Relaxed structures: Pm-3n Nb3Au(110) on Ima2 Ca2Al2O5(010)

2 cells of Nb3Au(110) on 1 of Ca2Al2O5(010), with [001] along [001]; the film is strained by +0.2% and −2.3% in the plane and +1.8% along its normal. The learned potential PET-MAD placed the film on the substrate, for up to three pairs of terminations. DFT then relaxed up to 6 Å on each side of the interface, with the rest of the substrate held and the rest of the film rigid, and the same atoms of each slab alone.

The interface (28 Al, 16 Au, 28 Ca, 48 Nb and 70 O atoms), relaxed in r2SCAN+rVV10:
190
Lattice="5.2142 0 0 0 14.3772 0 0 0 48" pbc="T T F"
O 1.18 7.242 7.424
O 1.181 14.325 7.426
O 0.648 10.782 7.771
O 2.862 2.013 8.169
O 2.862 5.177 8.162
Al 2.284 10.78 8.2
Ca 5.212 1.569 8.297
Ca 5.211 5.621 8.286
Ca 5.213 8.822 8.511
Ca 5.213 12.743 8.51
Al 2.467 0.213 8.59
Al 2.467 6.979 8.589
O 2.881 9.244 8.694
O 2.881 12.314 8.697
Al 2.478 3.597 8.823
O 0.705 3.598 9.172
O 3.99 0.144 9.69
O 3.99 7.039 9.692
O 1.393 0.234 9.998
O 1.393 6.954 9.998
O 3.278 3.597 10.416
Al 5.033 3.596 10.75
O 0.16 9.209 10.86
O 0.159 12.358 10.86
Ca 2.641 8.728 11.009
Ca 2.642 12.837 11.007
Al 0.059 7.196 11.185
Al 0.059 14.366 11.185
Ca 2.648 1.59 11.35
Ca 2.646 5.601 11.351
O 0.1 2.046 11.496
O 0.103 5.143 11.5
Al 5.027 10.783 11.556
O 3.263 10.783 11.901
O 3.935 7.336 12.471
O 3.934 14.229 12.47
O 1.328 7.34 12.586
O 1.328 14.226 12.586
O 0.645 10.783 13.141
Al 2.401 10.783 13.472
O 2.733 2.027 13.578
O 2.733 5.162 13.578
Ca 0.016 1.544 13.745
Ca 0.016 5.645 13.745
Al 2.657 0 13.873
Al 2.657 7.189 13.873
Ca 0.016 8.732 14.002
Ca 0.016 12.834 14.002
O 2.733 9.216 14.169
O 2.733 12.35 14.169
Al 2.401 3.594 14.275
O 0.645 3.594 14.606
O 1.347 0.146 15.208
O 3.955 0.146 15.234
O 1.347 7.043 15.208
O 3.955 7.043 15.234
O 3.252 3.594 15.836
Al 5.008 3.594 16.168
O 0.126 9.216 16.273
O 0.126 12.35 16.273
Ca 2.623 8.732 16.441
Ca 2.623 12.834 16.441
Al 0.05 0 16.569
Al 0.05 7.189 16.569
Ca 2.623 1.544 16.697
Ca 2.623 5.645 16.697
O 0.126 2.027 16.864
O 0.126 5.162 16.864
Al 5.008 10.783 16.97
O 3.252 10.783 17.302
O 1.347 7.335 17.929
O 3.955 7.335 17.904
O 1.347 14.231 17.929
O 3.955 14.231 17.904
O 0.645 10.783 18.532
Al 2.401 10.783 18.863
O 2.733 2.027 18.969
O 2.733 5.162 18.969
Ca 0.016 1.544 19.136
Ca 0.016 5.645 19.136
Al 2.657 0 19.264
Al 2.657 7.189 19.264
Ca 0.016 8.732 19.393
Ca 0.016 12.834 19.393
O 2.733 9.216 19.56
O 2.733 12.35 19.56
Al 2.401 3.594 19.666
O 0.645 3.594 19.997
O 1.364 0.165 20.626
O 3.958 0.161 20.628
O 1.347 7.02 20.594
O 3.959 7.033 20.612
O 3.252 3.578 21.224
Al 5.004 3.596 21.546
O 0.104 12.408 21.626
O 0.187 9.267 21.662
Ca 2.611 8.751 21.812
Ca 2.64 12.82 21.833
Al 0.047 7.091 21.933
Al 0.054 0.001 21.971
Ca 2.613 5.589 22.076
Ca 2.61 1.577 22.2
O 0.134 2.05 22.261
O 0.117 5.148 22.273
Al 5.061 10.85 22.336
O 3.327 10.74 22.729
O 3.947 7.329 23.232
O 1.307 7.311 23.289
O 3.961 14.32 23.3
O 1.341 14.208 23.377
O 0.764 10.902 23.86
O 2.79 5.203 24.33
Al 2.481 10.771 24.328
Ca 0.093 1.807 24.497
O 2.452 2.227 24.542
Al 2.636 7.118 24.495
Ca 5.18 8.869 24.465
Ca 5.195 5.637 24.644
Al 2.697 14.143 24.603
O 2.748 9.101 24.882
O 2.964 12.338 24.891
Ca 0.022 12.817 24.998
Al 2.554 3.777 25.486
O 1.628 6.956 26.017
O 0.843 4.208 26.09
O 1.609 14.173 26.105
Nb 3.195 1.248 27
Nb 3.168 8.391 26.999
Nb 0.5 0.993 27.431
Nb 0.511 8.157 27.371
Nb 4.53 3.761 27.587
Nb 1.913 5.471 27.654
Nb 1.743 12.736 27.798
Nb 4.617 10.945 27.975
Au 4.312 6.359 28.751
Au 1.972 10.091 28.775
Au 4.258 13.6 28.751
Au 1.906 2.918 28.867
Nb 1.762 0.104 29.744
Nb 1.788 7.242 29.705
Nb 4.439 2.073 29.758
Nb 4.502 9.181 29.776
Nb 0.527 4.692 30.586
Nb 0.529 11.86 30.589
Nb 3.136 4.658 30.713
Nb 3.144 11.838 30.773
Nb 4.429 0.138 31.561
Nb 1.848 1.948 31.613
Nb 4.43 7.327 31.593
Nb 1.846 9.172 31.562
Au 4.451 2.853 32.534
Au 1.838 6.452 32.538
Au 4.451 10.041 32.534
Au 1.838 13.641 32.538
Nb 1.843 3.737 33.503
Nb 4.446 5.57 33.494
Nb 1.843 10.926 33.503
Nb 4.446 12.759 33.494
Nb 0.536 1.056 34.41
Nb 3.145 1.061 34.412
Nb 0.536 8.245 34.41
Nb 3.145 8.25 34.412
Nb 4.448 3.725 35.321
Nb 1.842 5.583 35.33
Nb 4.448 10.913 35.321
Nb 1.842 12.772 35.33
Au 1.842 2.862 36.269
Au 4.45 6.441 36.266
Au 1.842 10.051 36.269
Au 4.45 13.63 36.266
Nb 1.841 0.182 37.259
Nb 4.449 1.937 37.254
Nb 1.841 7.371 37.259
Nb 4.449 9.126 37.254
Nb 0.538 4.649 38.122
Nb 3.146 4.657 38.125
Nb 0.538 11.838 38.122
Nb 3.146 11.846 38.125
Nb 4.444 0.103 39.045
Nb 4.444 7.292 39.045
Nb 1.839 2.011 39.05
Nb 1.839 9.199 39.05
Au 4.447 2.792 39.997
Au 1.835 6.51 40
Au 4.447 9.981 39.997
Au 1.835 13.699 40
Nb 1.842 3.829 40.67
Nb 4.447 5.469 40.674
Nb 1.842 11.018 40.67
Nb 4.447 12.658 40.674

The slab of Ima2 Ca2Al2O5(010) alone (28 Al, 28 Ca and 70 O atoms), relaxed in r2SCAN+rVV10:
126
Lattice="5.2142 0 0 0 14.3772 0 0 0 32" pbc="T T F"
O 1.18 7.242 6.853
O 1.181 14.325 6.854
O 0.648 10.782 7.199
O 2.862 2.013 7.598
O 2.862 5.177 7.591
Al 2.284 10.78 7.628
Ca 5.212 1.569 7.726
Ca 5.211 5.621 7.714
Ca 5.213 8.822 7.939
Ca 5.213 12.743 7.939
Al 2.467 0.213 8.018
Al 2.467 6.979 8.017
O 2.881 9.244 8.123
O 2.881 12.314 8.126
Al 2.478 3.597 8.252
O 0.705 3.598 8.6
O 3.99 0.144 9.118
O 3.99 7.039 9.12
O 1.393 0.234 9.426
O 1.393 6.954 9.426
O 3.278 3.597 9.844
Al 5.033 3.596 10.178
O 0.16 9.209 10.288
O 0.159 12.358 10.288
Ca 2.641 8.728 10.437
Ca 2.642 12.837 10.436
Al 0.059 7.196 10.613
Al 0.059 14.366 10.614
Ca 2.648 1.59 10.778
Ca 2.646 5.601 10.779
O 0.1 2.046 10.924
O 0.103 5.143 10.929
Al 5.027 10.783 10.985
O 3.263 10.783 11.329
O 3.935 7.336 11.899
O 3.934 14.229 11.898
O 1.328 7.34 12.015
O 1.328 14.226 12.015
O 0.645 10.783 12.569
Al 2.401 10.783 12.9
O 2.733 2.027 13.006
O 2.733 5.162 13.006
Ca 0.016 1.544 13.174
Ca 0.016 5.645 13.174
Al 2.657 0 13.302
Al 2.657 7.189 13.302
Ca 0.016 8.732 13.43
Ca 0.016 12.834 13.43
O 2.733 9.216 13.597
O 2.733 12.35 13.597
Al 2.401 3.594 13.703
O 0.645 3.594 14.034
O 1.347 0.146 14.637
O 1.347 7.043 14.637
O 3.955 0.146 14.662
O 3.955 7.043 14.662
O 3.252 3.594 15.265
Al 5.008 3.594 15.596
O 0.126 9.216 15.702
O 0.126 12.35 15.702
Ca 2.623 8.732 15.869
Ca 2.623 12.834 15.869
Al 0.05 0 15.997
Al 0.05 7.189 15.997
Ca 2.623 1.544 16.125
Ca 2.623 5.645 16.125
O 0.126 2.027 16.293
O 0.126 5.162 16.293
Al 5.008 10.783 16.399
O 3.252 10.783 16.73
O 3.955 7.335 17.332
O 3.955 14.231 17.332
O 1.347 7.335 17.358
O 1.347 14.231 17.358
O 0.645 10.783 17.96
Al 2.401 10.783 18.292
O 2.733 2.027 18.397
O 2.733 5.162 18.397
Ca 0.016 1.544 18.565
Ca 0.016 5.645 18.565
Al 2.657 0 18.693
Al 2.657 7.189 18.693
Ca 0.016 8.732 18.821
Ca 0.016 12.834 18.821
O 2.733 9.216 18.988
O 2.733 12.35 18.988
Al 2.401 3.594 19.094
O 0.645 3.594 19.426
O 1.326 0.137 19.977
O 1.324 7.033 19.987
O 3.927 0.155 20.133
O 3.937 7.041 20.084
O 3.268 3.595 20.661
Al 5.029 3.577 21.016
O 0.117 9.268 21.064
O 0.045 12.357 21.081
Ca 2.64 8.767 21.226
Ca 2.666 12.779 21.183
Al 0.085 0.013 21.379
Al 0.041 7.191 21.386
Ca 2.635 5.669 21.542
Ca 2.667 1.575 21.635
O 0.18 1.993 21.709
O 0.154 5.143 21.731
Al 5.017 10.802 21.826
O 3.259 10.779 22.164
O 1.371 7.414 22.569
O 1.411 14.083 22.569
O 3.967 7.366 22.799
O 3.99 14.272 23.01
O 0.681 10.82 23.408
O 3.038 2.446 23.741
Al 2.453 10.732 23.751
O 2.821 5.414 24.014
Al 2.405 7.334 24.011
Al 2.468 13.999 23.977
Ca 0.02 1.722 24.086
Ca 5.159 5.613 24.06
Ca 5.153 8.775 24.235
Al 2.296 3.814 24.401
O 2.82 9.152 24.393
Ca 5.202 12.819 24.363
O 2.869 12.284 24.452
O 0.674 3.686 24.829
O 1.261 0.092 25.123
O 1.052 7.195 25.145

The strained slab of Pm-3n Nb3Au(110) alone (16 Au and 48 Nb atoms), relaxed in r2SCAN+rVV10:
64
Lattice="5.2142 0 0 0 14.3772 0 0 0 26.88" pbc="T T F"
Nb 0.539 1.172 6.738
Nb 3.151 1.185 6.722
Nb 0.637 8.374 6.739
Nb 3.242 8.361 6.719
Nb 4.441 3.826 7.404
Nb 1.948 5.724 7.398
Nb 4.582 11.014 7.4
Nb 1.812 12.911 7.397
Au 1.842 3.079 8.191
Au 4.547 6.469 8.194
Au 1.966 10.268 8.192
Au 4.429 13.655 8.194
Nb 1.846 0.258 9.216
Nb 4.461 2.097 9.215
Nb 1.93 7.447 9.217
Nb 4.547 9.287 9.215
Nb 0.59 11.961 10.14
Nb 0.589 4.776 10.187
Nb 3.196 4.772 10.155
Nb 3.197 11.963 10.202
Nb 4.495 0.226 11.04
Nb 1.893 2.136 11.041
Nb 4.5 7.415 11.042
Nb 1.899 9.325 11.039
Au 4.503 2.973 12.022
Au 1.89 6.572 12.025
Au 4.503 10.161 12.022
Au 1.89 13.761 12.025
Nb 1.895 3.858 12.99
Nb 4.498 5.691 12.981
Nb 1.895 11.046 12.99
Nb 4.498 12.879 12.981
Nb 0.588 1.177 13.898
Nb 3.197 1.182 13.899
Nb 0.588 8.365 13.898
Nb 3.197 8.37 13.899
Nb 4.5 3.845 14.809
Nb 1.894 5.704 14.817
Nb 4.5 11.034 14.809
Nb 1.894 12.892 14.817
Au 1.894 2.982 15.757
Au 4.502 6.562 15.754
Au 1.894 10.171 15.757
Au 4.502 13.75 15.754
Nb 1.893 0.302 16.746
Nb 4.502 2.057 16.741
Nb 1.893 7.491 16.746
Nb 4.502 9.246 16.741
Nb 0.59 4.77 17.609
Nb 3.198 4.778 17.612
Nb 0.59 11.958 17.609
Nb 3.198 11.966 17.612
Nb 4.496 0.223 18.532
Nb 1.891 2.131 18.538
Nb 4.496 7.412 18.532
Nb 1.891 9.32 18.538
Au 4.499 2.913 19.484
Au 1.887 6.631 19.487
Au 4.499 10.101 19.484
Au 1.887 13.819 19.487
Nb 1.894 3.95 20.157
Nb 4.499 5.59 20.161
Nb 1.894 11.138 20.157
Nb 4.499 12.778 20.161

The interface (28 Al, 16 Au, 28 Ca, 48 Nb and 70 O atoms), relaxed in r2SCAN+rVV10:
190
Lattice="5.2142 0 0 0 14.3772 0 0 0 48" pbc="T T F"
O 1.18 7.242 7.037
O 1.181 14.325 7.039
O 0.648 10.782 7.383
O 2.862 2.013 7.782
O 2.862 5.177 7.775
Al 2.284 10.78 7.812
Ca 5.212 1.569 7.91
Ca 5.211 5.621 7.898
Ca 5.213 8.822 8.123
Ca 5.213 12.743 8.123
Al 2.467 0.213 8.202
Al 2.467 6.979 8.201
O 2.881 9.244 8.307
O 2.881 12.314 8.31
Al 2.478 3.597 8.436
O 0.705 3.598 8.784
O 3.99 0.144 9.303
O 3.99 7.039 9.305
O 1.393 0.234 9.611
O 1.393 6.954 9.61
O 3.278 3.597 10.029
Al 5.033 3.596 10.363
O 0.16 9.209 10.472
O 0.159 12.358 10.472
Ca 2.641 8.728 10.621
Ca 2.642 12.837 10.62
Al 0.059 7.196 10.797
Al 0.059 14.366 10.798
Ca 2.648 1.59 10.963
Ca 2.646 5.601 10.963
O 0.1 2.046 11.108
O 0.103 5.143 11.113
Al 5.027 10.783 11.169
O 3.263 10.783 11.514
O 3.935 7.336 12.083
O 3.934 14.229 12.083
O 1.328 7.34 12.199
O 1.328 14.226 12.199
O 0.645 10.783 12.753
Al 2.401 10.783 13.085
O 2.733 2.027 13.191
O 2.733 5.162 13.191
Ca 0.016 1.544 13.358
Ca 0.016 5.645 13.358
Al 2.657 0 13.486
Al 2.657 7.189 13.486
Ca 0.016 8.732 13.614
Ca 0.016 12.834 13.614
O 2.733 9.216 13.781
O 2.733 12.35 13.781
Al 2.401 3.594 13.887
O 0.645 3.594 14.219
O 1.347 0.146 14.821
O 3.955 0.146 14.847
O 1.347 7.043 14.821
O 3.955 7.043 14.847
O 3.252 3.594 15.449
Al 5.008 3.594 15.78
O 0.126 9.216 15.886
O 0.126 12.35 15.886
Ca 2.623 8.732 16.053
Ca 2.623 12.834 16.053
Al 0.05 0 16.182
Al 0.05 7.189 16.182
Ca 2.623 1.544 16.31
Ca 2.623 5.645 16.31
O 0.126 2.027 16.477
O 0.126 5.162 16.477
Al 5.008 10.783 16.583
O 3.252 10.783 16.914
O 1.347 7.335 17.542
O 3.955 7.335 17.517
O 1.347 14.231 17.542
O 3.955 14.231 17.517
O 0.645 10.783 18.144
Al 2.401 10.783 18.476
O 2.733 2.027 18.582
O 2.733 5.162 18.582
Ca 0.016 1.544 18.749
Ca 0.016 5.645 18.749
Al 2.657 0 18.877
Al 2.657 7.189 18.877
Ca 0.016 8.732 19.005
Ca 0.016 12.834 19.005
O 2.733 9.216 19.173
O 2.733 12.35 19.173
Al 2.401 3.594 19.278
O 0.645 3.594 19.61
O 1.33 0.163 20.18
O 1.331 7.019 20.167
O 3.946 0.155 20.267
O 3.933 7.05 20.272
O 3.251 3.585 20.824
Al 5 3.615 21.151
O 0.149 9.151 21.262
Ca 2.627 8.722 21.434
O 0.125 12.277 21.357
Ca 2.666 12.783 21.523
Al 0.067 0.115 21.559
Ca 2.604 5.608 21.6
Al 0.067 7.19 21.577
Ca 2.636 1.591 21.747
O 0.084 5.193 21.811
O 0.133 2.085 21.88
Al 5.063 10.683 22.039
O 3.327 10.629 22.438
O 1.432 7.297 22.826
O 1.389 14.331 22.796
O 4.015 14.353 22.953
O 4.013 7.314 23.063
O 0.747 10.626 23.587
O 2.639 5.004 23.873
Al 2.483 10.797 24.014
Ca 0.047 5.469 24.075
Al 2.594 0.005 24.164
Ca 5.194 1.657 24.195
O 2.78 2.033 24.216
Al 2.615 6.859 24.154
O 2.67 12.505 24.202
Ca 0.087 12.792 24.241
Ca 5.199 8.734 24.6
O 0.599 3.579 25.131
Al 2.406 3.631 25.061
O 3.001 9.48 25.055
O 1.2 0.123 25.341
O 1.282 7.071 25.323
Au 3.589 5.987 26.57
Au 3.463 13.413 26.558
Nb 5.085 3.625 27.081
Nb 3.106 9.178 27.134
Nb 3.164 1.817 27.167
Nb 0.817 6.785 27.23
Nb 0.725 14.189 27.228
Nb 4.657 11.51 28.249
Nb 2.064 4.416 28.321
Nb 2.055 11.622 28.26
Nb 0.635 8.903 28.749
Nb 0.77 1.735 28.977
Nb 3.303 7.166 29.04
Nb 3.341 14.361 29.129
Au 3.47 2.654 29.956
Au 0.649 6.25 29.995
Au 3.265 9.735 30.001
Au 0.714 13.431 30.017
Nb 0.75 3.515 30.877
Nb 3.33 5.371 30.888
Nb 0.675 10.642 30.859
Nb 3.328 12.491 30.897
Nb 2.036 0.881 31.804
Nb 2.011 7.969 31.827
Nb 4.648 0.817 31.897
Nb 4.608 8.047 31.872
Nb 3.326 3.498 32.737
Nb 0.72 5.356 32.745
Nb 3.326 10.686 32.737
Nb 0.72 12.544 32.745
Au 0.716 2.631 33.701
Au 3.329 6.219 33.697
Au 0.716 9.819 33.701
Au 3.329 13.408 33.697
Nb 3.324 1.749 34.657
Nb 0.721 7.104 34.666
Nb 3.324 8.937 34.657
Nb 0.721 14.293 34.666
Nb 2.023 4.428 35.575
Nb 4.629 4.423 35.573
Nb 2.023 11.617 35.575
Nb 4.629 11.612 35.573
Nb 0.716 1.785 36.507
Nb 3.325 7.065 36.537
Nb 0.716 8.974 36.507
Nb 3.325 14.254 36.537
Au 3.325 2.666 37.401
Au 0.719 6.219 37.395
Au 3.325 9.855 37.401
Au 0.719 13.407 37.395
Nb 0.718 3.617 38.409
Nb 0.718 10.805 38.409
Nb 3.328 5.317 38.571
Nb 3.328 12.506 38.571
Nb 2.016 0.838 39.199
Nb 4.629 0.829 39.198
Nb 2.016 8.027 39.199
Nb 4.629 8.018 39.198
Nb 3.335 3.395 40.194
Nb 0.731 5.495 40.155
Nb 3.335 10.584 40.194
Nb 0.731 12.684 40.155
Au 0.724 2.695 41.001
Au 0.724 9.884 41.001

The strained slab of Pm-3n Nb3Au(110) alone (16 Au and 48 Nb atoms), relaxed in r2SCAN+rVV10:
64
Lattice="5.2142 0 0 0 14.3772 0 0 0 28" pbc="T T F"
Au 3.322 6.183 6.722
Au 3.327 13.371 6.722
Nb 0.715 6.841 7.532
Nb 0.72 14.03 7.532
Nb 3.325 1.793 7.592
Nb 3.322 8.981 7.592
Nb 2.021 4.291 8.464
Nb 4.623 4.293 8.467
Nb 2.022 11.481 8.464
Nb 4.624 11.48 8.467
Nb 0.715 1.599 9.152
Nb 0.714 8.788 9.152
Nb 3.323 7.06 9.345
Nb 3.322 14.249 9.345
Au 3.322 2.478 10.31
Au 0.717 6.136 10.294
Au 3.32 9.666 10.31
Au 0.716 13.324 10.294
Nb 0.715 3.386 11.133
Nb 0.714 10.575 11.133
Nb 3.323 5.206 11.18
Nb 3.322 12.395 11.18
Nb 2.023 0.703 12.145
Nb 4.622 0.704 12.142
Nb 2.023 7.892 12.147
Nb 4.622 7.892 12.141
Nb 3.321 3.376 13.029
Nb 0.715 5.234 13.038
Nb 3.321 10.564 13.029
Nb 0.715 12.423 13.038
Au 0.711 2.509 13.994
Au 3.324 6.098 13.99
Au 0.711 9.697 13.994
Au 3.324 13.286 13.99
Nb 3.319 1.627 14.949
Nb 3.319 8.815 14.949
Nb 0.716 6.982 14.959
Nb 0.716 14.171 14.959
Nb 2.018 4.306 15.868
Nb 4.623 4.302 15.866
Nb 2.018 11.495 15.868
Nb 4.623 11.49 15.866
Nb 0.71 1.663 16.799
Nb 3.319 6.943 16.829
Nb 0.71 8.852 16.799
Nb 3.319 14.132 16.829
Au 3.32 2.544 17.694
Au 0.714 6.097 17.687
Au 3.32 9.733 17.694
Au 0.714 13.285 17.687
Nb 0.713 3.495 18.701
Nb 0.713 10.684 18.701
Nb 3.323 5.195 18.863
Nb 3.323 12.384 18.863
Nb 2.011 0.717 19.492
Nb 4.623 0.708 19.49
Nb 2.011 7.905 19.492
Nb 4.623 7.896 19.49
Nb 0.725 5.373 20.447
Nb 0.725 12.562 20.447
Nb 3.329 3.273 20.486
Nb 3.329 10.462 20.486
Au 0.718 2.574 21.294
Au 0.718 9.762 21.294

The interface (28 Al, 16 Au, 28 Ca, 48 Nb and 70 O atoms), relaxed in r2SCAN+rVV10:
190
Lattice="5.2142 0 0 0 14.3772 0 0 0 48" pbc="T T F"
O 1.18 7.242 7.343
O 1.181 14.325 7.345
O 0.648 10.782 7.69
O 2.862 2.013 8.088
O 2.862 5.177 8.081
Al 2.284 10.78 8.118
Ca 5.212 1.569 8.216
Ca 5.211 5.621 8.204
Ca 5.213 8.822 8.43
Ca 5.213 12.743 8.429
Al 2.467 0.213 8.509
Al 2.467 6.979 8.508
O 2.881 9.244 8.613
O 2.881 12.314 8.616
Al 2.478 3.597 8.742
O 0.705 3.598 9.091
O 3.99 0.144 9.609
O 3.99 7.039 9.611
O 1.393 0.234 9.917
O 1.393 6.954 9.916
O 3.278 3.597 10.335
Al 5.033 3.596 10.669
O 0.16 9.209 10.779
O 0.159 12.358 10.779
Ca 2.641 8.728 10.928
Ca 2.642 12.837 10.926
Al 0.059 7.196 11.104
Al 0.059 14.366 11.104
Ca 2.648 1.59 11.269
Ca 2.646 5.601 11.27
O 0.1 2.046 11.415
O 0.103 5.143 11.419
Al 5.027 10.783 11.475
O 3.263 10.783 11.82
O 3.935 7.336 12.39
O 3.934 14.229 12.389
O 1.328 7.34 12.505
O 1.328 14.226 12.505
O 0.645 10.783 13.059
Al 2.401 10.783 13.391
O 2.733 2.027 13.497
O 2.733 5.162 13.497
Ca 0.016 1.544 13.664
Ca 0.016 5.645 13.664
Al 2.657 0 13.792
Al 2.657 7.189 13.792
Ca 0.016 8.732 13.921
Ca 0.016 12.834 13.921
O 2.733 9.216 14.088
O 2.733 12.35 14.088
Al 2.401 3.594 14.194
O 0.645 3.594 14.525
O 1.347 0.146 15.127
O 1.347 7.043 15.127
O 3.955 0.146 15.153
O 3.955 7.043 15.153
O 3.252 3.594 15.755
Al 5.008 3.594 16.087
O 0.126 9.216 16.192
O 0.126 12.35 16.192
Ca 2.623 8.732 16.36
Ca 2.623 12.834 16.36
Al 0.05 0 16.488
Al 0.05 7.189 16.488
Ca 2.623 1.544 16.616
Ca 2.623 5.645 16.616
O 0.126 2.027 16.783
O 0.126 5.162 16.783
Al 5.008 10.783 16.889
O 3.252 10.783 17.221
O 1.347 7.335 17.849
O 3.955 7.335 17.823
O 1.347 14.231 17.849
O 3.955 14.231 17.823
O 0.645 10.783 18.451
Al 2.401 10.783 18.782
O 2.733 2.027 18.888
O 2.733 5.162 18.888
Ca 0.016 1.544 19.055
Ca 0.016 5.645 19.055
Al 2.657 0 19.183
Al 2.657 7.189 19.183
Ca 0.016 8.732 19.312
Ca 0.016 12.834 19.312
O 2.733 9.216 19.479
O 2.733 12.35 19.479
Al 2.401 3.594 19.585
O 0.645 3.594 19.916
O 1.342 0.165 20.514
O 1.337 7.029 20.484
O 3.937 7.051 20.546
O 3.942 0.173 20.593
O 3.246 3.572 21.16
Al 5.013 3.599 21.481
O 0.164 9.226 21.518
O 0.067 12.366 21.615
Ca 2.607 8.726 21.699
Ca 2.658 12.798 21.743
Al 0.044 7.207 21.845
Al 0.069 0.09 21.913
Ca 2.614 5.623 22.011
Ca 2.629 1.554 22.073
O 0.088 5.198 22.11
O 0.161 2.057 22.224
Al 5.022 10.758 22.253
O 3.276 10.691 22.608
O 1.349 7.355 23.136
O 3.964 7.411 23.218
O 1.419 14.22 23.164
O 3.995 -0.001 23.327
O 0.695 10.758 23.803
Al 2.437 10.729 24.187
Ca 5.162 5.604 24.349
O 2.823 5.322 24.398
Al 2.585 7.176 24.442
Al 2.631 14.084 24.525
Ca 0.007 12.773 24.625
Ca 0 1.852 24.677
Ca 5.173 8.825 24.74
O 2.845 12.328 24.666
O 2.77 9.174 24.93
O 2.961 2.377 25.109
O 0.652 3.828 25.186
Al 2.322 4.032 25.612
O 1.308 0.121 25.698
O 1.256 7.218 25.721
Nb 2.792 1.3 26.914
Nb 2.71 8.408 27.016
Nb 5.18 6.916 27.269
Nb 0.028 14.187 27.303
Au 2.73 5.642 27.889
Au 5.191 9.614 27.858
Au 0.028 2.388 28.033
Au 2.733 13.023 28.075
Nb 2.646 3.095 28.88
Nb 2.614 10.305 28.857
Nb 0.083 12.146 28.9
Nb 0.087 4.962 28.964
Nb 1.319 7.672 29.658
Nb 1.328 0.501 29.771
Nb 3.928 7.67 29.837
Nb 3.953 0.5 29.891
Nb 2.685 4.96 30.724
Nb 0.011 10.354 30.694
Nb 0.034 3.2 30.773
Nb 2.671 12.09 30.766
Au 2.629 2.267 31.688
Au 0.081 5.895 31.666
Au 2.61 9.421 31.661
Au 0.071 13.048 31.656
Nb 0.041 1.381 32.626
Nb 2.653 6.737 32.635
Nb 0.041 8.57 32.626
Nb 2.653 13.926 32.635
Nb 1.346 4.056 33.542
Nb 3.955 4.061 33.544
Nb 1.346 11.245 33.542
Nb 3.955 11.249 33.544
Nb 2.652 1.394 34.461
Nb 0.044 6.724 34.453
Nb 2.652 8.583 34.461
Nb 0.044 13.913 34.453
Au 0.047 2.258 35.413
Au 2.648 5.857 35.417
Au 0.047 9.446 35.413
Au 2.648 13.046 35.417
Nb 2.654 3.135 36.405
Nb 0.038 4.985 36.402
Nb 2.654 10.324 36.405
Nb 0.038 12.173 36.402
Nb 1.351 0.461 37.26
Nb 3.959 0.463 37.266
Nb 1.351 7.649 37.26
Nb 3.959 7.652 37.266
Nb 0.049 3.119 38.212
Nb 2.655 4.994 38.215
Nb 0.049 10.308 38.212
Nb 2.655 12.182 38.215
Au 2.654 2.188 39.179
Au 0.048 5.919 39.182
Au 2.654 9.376 39.179
Au 0.048 13.107 39.182
Nb 0.053 1.38 40.012
Nb 2.652 6.729 40.015
Nb 0.053 8.569 40.012
Nb 2.652 13.917 40.015
Nb 1.354 4.054 40.723
Nb 3.957 4.052 40.714
Nb 1.354 11.243 40.723
Nb 3.957 11.241 40.714

The strained slab of Pm-3n Nb3Au(110) alone (16 Au and 48 Nb atoms), relaxed in r2SCAN+rVV10:
64
Lattice="5.2142 0 0 0 14.3772 0 0 0 26.88" pbc="T T F"
Nb 2.586 1.43 6.691
Nb 0.004 6.919 6.693
Nb 2.627 8.616 6.698
Nb 0.046 14.111 6.696
Au 5.199 2.434 7.358
Au 2.611 5.912 7.356
Au 0.02 9.621 7.36
Au 2.647 13.105 7.36
Nb 2.601 3.282 8.353
Nb 0.004 5.063 8.351
Nb 2.627 10.474 8.354
Nb 0.031 12.251 8.352
Nb 1.316 0.581 9.211
Nb 3.924 0.58 9.221
Nb 1.316 7.767 9.215
Nb 3.923 7.766 9.216
Nb 0.009 3.278 10.167
Nb 2.62 5.071 10.165
Nb 0.012 10.466 10.168
Nb 2.623 12.258 10.168
Au 2.616 2.357 11.105
Au 0.014 5.989 11.104
Au 2.619 9.544 11.104
Au 0.016 13.179 11.103
Nb 0.009 1.495 12.065
Nb 2.621 6.851 12.075
Nb 0.009 8.684 12.065
Nb 2.621 14.039 12.075
Nb 1.314 4.17 12.982
Nb 3.923 4.175 12.984
Nb 1.314 11.358 12.982
Nb 3.923 11.363 12.984
Nb 2.62 1.508 13.901
Nb 0.012 6.838 13.893
Nb 2.62 8.697 13.901
Nb 0.012 14.027 13.893
Au 0.015 2.372 14.854
Au 2.616 5.971 14.857
Au 0.015 9.56 14.854
Au 2.616 13.16 14.857
Nb 2.623 3.249 15.845
Nb 0.006 5.099 15.842
Nb 2.623 10.438 15.845
Nb 0.006 12.287 15.842
Nb 1.319 0.574 16.7
Nb 3.927 0.577 16.705
Nb 1.319 7.763 16.7
Nb 3.927 7.766 16.705
Nb 0.017 3.233 17.652
Nb 2.623 5.108 17.655
Nb 0.017 10.422 17.652
Nb 2.623 12.296 17.655
Au 2.623 2.302 18.619
Au 0.016 6.033 18.622
Au 2.623 9.49 18.619
Au 0.016 13.221 18.622
Nb 0.022 1.494 19.452
Nb 2.62 6.843 19.455
Nb 0.022 8.682 19.452
Nb 2.62 14.031 19.455
Nb 1.322 4.168 20.163
Nb 3.925 4.166 20.154
Nb 1.322 11.357 20.163
Nb 3.925 11.355 20.154
